Relaxed crystal structures

In2TeS4 (I4/m), relaxed in HSE06+D3:
{"group": "I4/m", "cell": {"a": 7.128, "c": 6.686}, "sites": [["In", "4d", 0, 0.5, 0.25], ["Te", "2a", 0, 0, 0], ["S", "8h", 0.1868, 0.3249, 0]]}

Ga2TeS4 (I4/m), relaxed in HSE06+D3:
{"group": "I4/m", "cell": {"a": 7.088, "c": 6.093}, "sites": [["Ga", "4d", 0, 0.5, 0.25], ["Te", "2a", 0, 0, 0], ["S", "8h", 0.1734, 0.3337, 0]]}

Ga2Te5 (I4/m), relaxed in HSE06+D3:
{"group": "I4/m", "cell": {"a": 7.736, "c": 6.757}, "sites": [["Ga", "4d", 0, 0.5, 0.25], ["Te", "2a", 0, 0, 0], ["Te", "8h", 0.1978, 0.3317, 0]]}

Al2TeS4 (I4/m), relaxed in HSE06+D3:
{"group": "I4/m", "cell": {"a": 7.086, "c": 6.008}, "sites": [["Al", "4d", 0, 0.5, 0.25], ["Te", "2a", 0, 0, 0], ["S", "8h", 0.1712, 0.335, 0]]}

PtAl2Te4 (I4/m), relaxed in HSE06+D3:
{"group": "I4/m", "cell": {"a": 7.406, "c": 6.849}, "sites": [["Al", "4d", 0, 0.5, 0.25], ["Pt", "2a", 0, 0, 0], ["Te", "8h", 0.1834, 0.3013, 0]]}

PtGa2Te4 (I4/m), relaxed in HSE06+D3:
{"group": "I4/m", "cell": {"a": 7.426, "c": 6.804}, "sites": [["Ga", "4d", 0, 0.5, 0.25], ["Pt", "2a", 0, 0, 0], ["Te", "8h", 0.1826, 0.2996, 0]]}

PdAl2Te4 (I4/m), relaxed in HSE06+D3:
{"group": "I4/m", "cell": {"a": 7.416, "c": 6.847}, "sites": [["Al", "4d", 0, 0.5, 0.25], ["Pd", "2a", 0, 0, 0], ["Te", "8h", 0.1835, 0.3032, 0]]}

Al2TeSe4 (I4/m), relaxed in HSE06+D3:
{"group": "I4/m", "cell": {"a": 7.315, "c": 6.284}, "sites": [["Al", "4d", 0, 0.5, 0.25], ["Te", "2a", 0, 0, 0], ["Se", "8h", 0.1841, 0.335, 0]]}

MgAl2Te4 (I4/m), relaxed in HSE06+D3:
{"group": "I4/m", "cell": {"a": 7.828, "c": 6.726}, "sites": [["Al", "4d", 0, 0.5, 0.25], ["Mg", "2a", 0, 0, 0], ["Te", "8h", 0.1817, 0.319, 0]]}
